Relaxed structures from a DFT study of C at the (11-22)[1-100] symmetric tilt grain boundary in hcp Ru

They can include metastable forms and reference structures, such as a clean host or a free molecule. Learned potentials proposed many of the starting structures, and made any amorphous part.

A bicrystal and its third vector (CRu176), relaxed in r2SCAN:
177
Lattice="9.3673 5.0477 0 0 10.0955 -0.0001 0 -0.0002 25.4171" pbc="T T T"
Ru 0.763 2.33 0
Ru 1.581 4.853 0
Ru 6.265 4.854 0
Ru 0.764 7.376 0
Ru 5.448 7.377 0
Ru 1.581 9.9 0
Ru 6.264 9.901 0
Ru 5.447 12.424 0
Ru 3.111 3.064 1.249
Ru 3.917 5.587 1.25
Ru 8.6 5.588 1.249
Ru 3.112 8.111 1.249
Ru 7.794 8.112 1.25
Ru 3.916 10.635 1.25
Ru 8.599 10.635 1.249
Ru 7.794 13.158 1.25
Ru 1.581 1.25 2.325
Ru 0.763 3.772 2.323
Ru 5.446 3.774 2.324
Ru 1.581 6.297 2.322
Ru 6.265 6.297 2.324
Ru 0.763 8.822 2.323
Ru 5.446 8.822 2.324
Ru 6.264 11.345 2.324
Ru 3.12 4.497 3.506
Ru 7.803 4.495 3.505
Ru 3.909 7.02 3.506
Ru 8.592 7.02 3.506
Ru 3.119 9.543 3.506
Ru 7.804 9.545 3.506
Ru 3.908 12.067 3.507
Ru 8.592 12.068 3.506
Ru 1.562 2.691 4.621
Ru 0.782 5.217 4.622
Ru 5.466 5.215 4.624
Ru 1.563 7.739 4.619
Ru 6.247 7.739 4.622
Ru 0.782 10.261 4.623
Ru 5.466 10.263 4.623
Ru 6.246 12.786 4.622
Ru 3.907 3.431 5.787
Ru 3.121 5.954 5.784
Ru 7.805 5.953 5.787
Ru 3.907 8.478 5.785
Ru 8.59 8.478 5.785
Ru 3.123 11.003 5.785
Ru 7.805 11.002 5.783
Ru 8.588 13.527 5.782
Ru 0.781 1.619 6.898
Ru 1.566 4.141 6.904
Ru 6.248 4.14 6.908
Ru 0.779 6.66 6.903
Ru 5.465 6.664 6.908
Ru 1.567 9.186 6.9
Ru 6.248 9.189 6.906
Ru 5.465 11.713 6.908
Ru 3.126 2.357 8.066
Ru 3.903 4.881 8.067
Ru 8.585 4.877 8.068
Ru 3.125 7.404 8.071
Ru 7.805 7.405 8.064
Ru 3.906 9.927 8.069
Ru 8.585 9.929 8.067
Ru 7.808 12.451 8.071
Ru 0.784 3.08 9.182
Ru 5.459 3.074 9.19
Ru 1.567 5.598 9.191
Ru 6.25 5.597 9.191
Ru 0.778 8.115 9.173
Ru 5.461 8.125 9.188
Ru 1.569 10.646 9.163
Ru 6.253 10.645 9.189
Ru 8.585 6.341 10.321
Ru 3.122 3.829 10.367
Ru 3.921 6.325 10.376
Ru 3.102 8.836 10.37
Ru 7.785 8.852 10.373
Ru 3.92 11.375 10.371
Ru 8.604 11.359 10.377
Ru 7.78 13.88 10.362
Ru 1.598 1.972 11.398
Ru 0.774 4.518 11.449
Ru 6.251 7.04 11.449
Ru 0.781 9.52 11.407
Ru 5.443 9.561 11.45
Ru 5.453 4.508 11.451
Ru 1.576 7.027 11.456
Ru 6.252 12.079 11.455
C 0.35 0.993 12.709
Ru 3.917 2.713 12.709
Ru 3.117 5.234 12.709
Ru 7.774 5.219 12.709
Ru 8.553 7.746 12.709
Ru 3.928 7.759 12.709
Ru 3.135 10.28 12.709
Ru 7.782 10.304 12.709
Ru 8.599 12.796 12.709
Ru 1.598 1.972 14.02
Ru 0.774 4.518 13.969
Ru 5.453 4.508 13.967
Ru 1.575 7.026 13.961
Ru 6.251 7.039 13.968
Ru 0.781 9.52 14.01
Ru 5.443 9.561 13.968
Ru 6.252 12.079 13.962
Ru 3.921 6.325 15.042
Ru 3.102 8.835 15.047
Ru 7.785 8.851 15.045
Ru 3.92 11.375 15.047
Ru 8.604 11.359 15.041
Ru 3.122 3.828 15.051
Ru 8.585 6.341 15.097
Ru 7.78 13.88 15.056
Ru 0.784 3.08 16.236
Ru 5.46 3.074 16.228
Ru 1.568 5.597 16.227
Ru 6.25 5.597 16.227
Ru 0.778 8.116 16.244
Ru 5.462 8.125 16.229
Ru 6.253 10.645 16.229
Ru 1.569 10.646 16.254
Ru 8.585 4.877 17.349
Ru 3.125 7.404 17.347
Ru 3.906 9.927 17.348
Ru 7.809 12.451 17.347
Ru 3.126 2.357 17.352
Ru 3.903 4.88 17.35
Ru 7.805 7.405 17.354
Ru 8.585 9.929 17.35
Ru 0.781 1.618 18.52
Ru 1.566 4.141 18.514
Ru 6.248 4.14 18.51
Ru 0.779 6.66 18.515
Ru 5.465 6.664 18.509
Ru 1.567 9.186 18.518
Ru 6.248 9.188 18.512
Ru 5.465 11.712 18.509
Ru 3.908 3.431 19.631
Ru 3.121 5.954 19.634
Ru 7.805 5.953 19.631
Ru 3.907 8.478 19.632
Ru 8.59 8.478 19.633
Ru 3.123 11.003 19.632
Ru 7.805 11.002 19.634
Ru 8.589 13.527 19.636
Ru 1.562 2.691 20.796
Ru 0.782 5.217 20.796
Ru 5.466 5.215 20.794
Ru 1.563 7.739 20.798
Ru 6.246 7.739 20.796
Ru 0.783 10.261 20.795
Ru 5.466 10.263 20.795
Ru 6.246 12.786 20.795
Ru 3.12 4.497 21.912
Ru 7.803 4.495 21.912
Ru 3.909 7.02 21.911
Ru 8.592 7.02 21.911
Ru 3.119 9.543 21.911
Ru 7.804 9.544 21.911
Ru 3.908 12.067 21.911
Ru 8.592 12.068 21.912
Ru 1.581 1.25 23.093
Ru 0.763 3.772 23.094
Ru 5.446 3.773 23.093
Ru 1.581 6.297 23.095
Ru 6.265 6.297 23.093
Ru 0.763 8.822 23.094
Ru 5.446 8.822 23.094
Ru 6.265 11.345 23.093
Ru 3.111 3.064 24.168
Ru 3.917 5.587 24.168
Ru 8.6 5.588 24.168
Ru 3.112 8.111 24.169
Ru 7.795 8.112 24.168
Ru 3.916 10.635 24.168
Ru 8.6 10.635 24.169
Ru 7.794 13.158 24.168

A bicrystal and its third vector (CRu44), relaxed in r2SCAN:
45
Lattice="4.6836 0 0 0 5.0477 0 0.0001 0.0001 25.5366" pbc="T T T"
Ru 0.768 2.332 0
Ru 1.583 4.857 0
Ru 3.919 0.54 1.25
Ru 3.113 3.065 1.25
Ru 1.582 1.252 2.324
Ru 0.766 3.775 2.324
Ru 3.91 1.973 3.507
Ru 3.123 4.497 3.506
Ru 0.785 0.166 4.625
Ru 1.564 2.69 4.621
Ru 3.123 0.906 5.783
Ru 3.908 3.431 5.783
Ru 0.784 1.618 6.905
Ru 1.566 4.143 6.902
Ru 3.123 2.363 8.068
Ru 3.899 4.883 8.07
Ru 1.567 0.548 9.183
Ru 0.782 3.075 9.176
Ru 3.89 1.296 10.346
Ru 3.104 3.813 10.375
Ru 1.577 1.975 11.437
Ru 0.774 4.488 11.436
Ru 3.115 0.17 12.769
C 0.36 0.973 12.768
Ru 3.855 2.675 12.77
Ru 1.577 1.975 14.1
Ru 0.774 4.488 14.101
Ru 3.89 1.296 15.191
Ru 3.104 3.812 15.163
Ru 1.568 0.548 16.355
Ru 0.782 3.075 16.361
Ru 3.123 2.363 17.469
Ru 3.9 4.883 17.467
Ru 0.785 1.618 18.633
Ru 1.567 4.143 18.635
Ru 3.124 0.906 19.754
Ru 3.908 3.431 19.754
Ru 0.785 0.166 20.912
Ru 1.564 2.69 20.916
Ru 3.91 1.973 22.03
Ru 3.123 4.497 22.031
Ru 1.582 1.252 23.213
Ru 0.766 3.775 23.214
Ru 3.919 0.54 24.288
Ru 3.113 3.064 24.288
